Relaxed crystal structures

Rh2PbBi3 (Pm), relaxed in r2SCAN:
{"group": "Pm", "cell": {"a": 6.09, "b": 3.538, "c": 6.877, "beta": 90.33}, "sites": [["Rh", "1a", 0, 0, 0], ["Rh", "1b", 0.4901, 0.5, 0.5068], ["Pb", "1a", 0.7924, 0, 0.3533], ["Bi", "1a", 0.1899, 0, 0.6399], ["Bi", "1b", 0.2993, 0.5, 0.1463], ["Bi", "1b", 0.6939, 0.5, 0.8598]]}

Pb3Bi (Pmm2), relaxed in r2SCAN:
{"group": "Pmm2", "cell": {"a": 3.498, "b": 5.876, "c": 6.092}, "sites": [["Bi", "1a", 0, 0, 0], ["Pb", "1c", 0.5, 0, 0.5098], ["Pb", "1b", 0, 0.5, 0.3522], ["Pb", "1d", 0.5, 0.5, 0.864]]}

Ba4PbBi2 (I-42d), relaxed in r2SCAN:
{"group": "I-42d", "cell": {"a": 10.655, "c": 10.851}, "sites": [["Ba", "16e", 0.0751, 0.3247, 0.9397], ["Pb", "4a", 0, 0, 0], ["Bi", "8d", 0.3661, 0.25, 0.125]]}

Zr5PbBi2 (Ama2), relaxed in r2SCAN:
{"group": "Ama2", "cell": {"a": 5.848, "b": 8.84, "c": 14.693}, "sites": [["Zr", "4a", 0, 0, 0.3333], ["Zr", "4a", 0, 0, 0.6689], ["Zr", "4b", 0.25, 0.2651, 0.0003], ["Zr", "4b", 0.25, 0.8808, 0.1219], ["Zr", "4b", 0.25, 0.885, 0.8821], ["Bi", "4b", 0.25, 0.6153, 0.0007], ["Pb", "4b", 0.25, 0.696, 0.3062], ["Bi", "4b", 0.25, 0.6966, 0.6961]]}

La5PbBi2 (Ama2), relaxed in r2SCAN:
{"group": "Ama2", "cell": {"a": 6.856, "b": 9.704, "c": 16.857}, "sites": [["La", "4a", 0, 0, 0.3333], ["La", "4a", 0, 0, 0.6679], ["La", "4b", 0.25, 0.2501, -0.0016], ["La", "4b", 0.25, 0.8738, 0.1265], ["La", "4b", 0.25, 0.8781, 0.8742], ["Bi", "4b", 0.25, 0.6148, -0.0002], ["Pb", "4b", 0.25, 0.6942, 0.3066], ["Bi", "4b", 0.25, 0.6931, 0.6925]]}

Zr10Pb3Bi5 (P-62m), relaxed in r2SCAN:
{"group": "P-62m", "cell": {"a": 8.986, "c": 6.089}, "sites": [["Zr", "4h", "1/3", "2/3", 0.2475], ["Zr", "3f", 0.2853, 0, 0], ["Zr", "3g", 0.7162, 0, 0.5], ["Pb", "3f", 0.6162, 0, 0], ["Bi", "3g", 0.3867, 0, 0.5], ["Bi", "2e", 0, 0, 0.2492]]}

Ti6PbBi3 (R3m), relaxed in r2SCAN:
{"group": "R3m", "cell": {"a": 5.937, "c": 20.935}, "sites": [["Ti", "9b", 0.5048, 0.4952, 0.112], ["Ti", "9b", 0.4964, 0.5036, 0.884], ["Pb", "3a", 0, 0, 0.097], ["Bi", "3a", 0, 0, 0.8997], ["Bi", "3a", 0, 0, 0.3317], ["Bi", "3a", 0, 0, 0.6647]]}

Ti3PbBi2 (P-6m2), relaxed in r2SCAN:
{"group": "P-6m2", "cell": {"a": 5.819, "c": 4.805}, "sites": [["Ti", "3j", 0.4994, 0.5006, 0], ["Bi", "1a", 0, 0, 0], ["Pb", "1d", "1/3", "2/3", 0.5], ["Bi", "1f", "2/3", "1/3", 0.5]]}

Ti2PbBi (P-6m2), relaxed in r2SCAN:
{"group": "P-6m2", "cell": {"a": 5.795, "c": 9.698}, "sites": [["Ti", "6n", 0.4998, 0.5002, 0.2515], ["Bi", "2g", 0, 0, 0.2475], ["Pb", "1c", "1/3", "2/3", 0], ["Pb", "1e", "2/3", "1/3", 0], ["Pb", "1d", "1/3", "2/3", 0.5], ["Bi", "1f", "2/3", "1/3", 0.5]]}

Ti2PbBi (P-6m2), relaxed in r2SCAN:
{"group": "P-6m2", "cell": {"a": 5.847, "c": 9.54}, "sites": [["Ti", "6n", 0.4998, 0.5002, 0.2478], ["Pb", "2g", 0, 0, 0.2527], ["Bi", "1c", "1/3", "2/3", 0], ["Bi", "1e", "2/3", "1/3", 0], ["Pb", "1d", "1/3", "2/3", 0.5], ["Bi", "1f", "2/3", "1/3", 0.5]]}
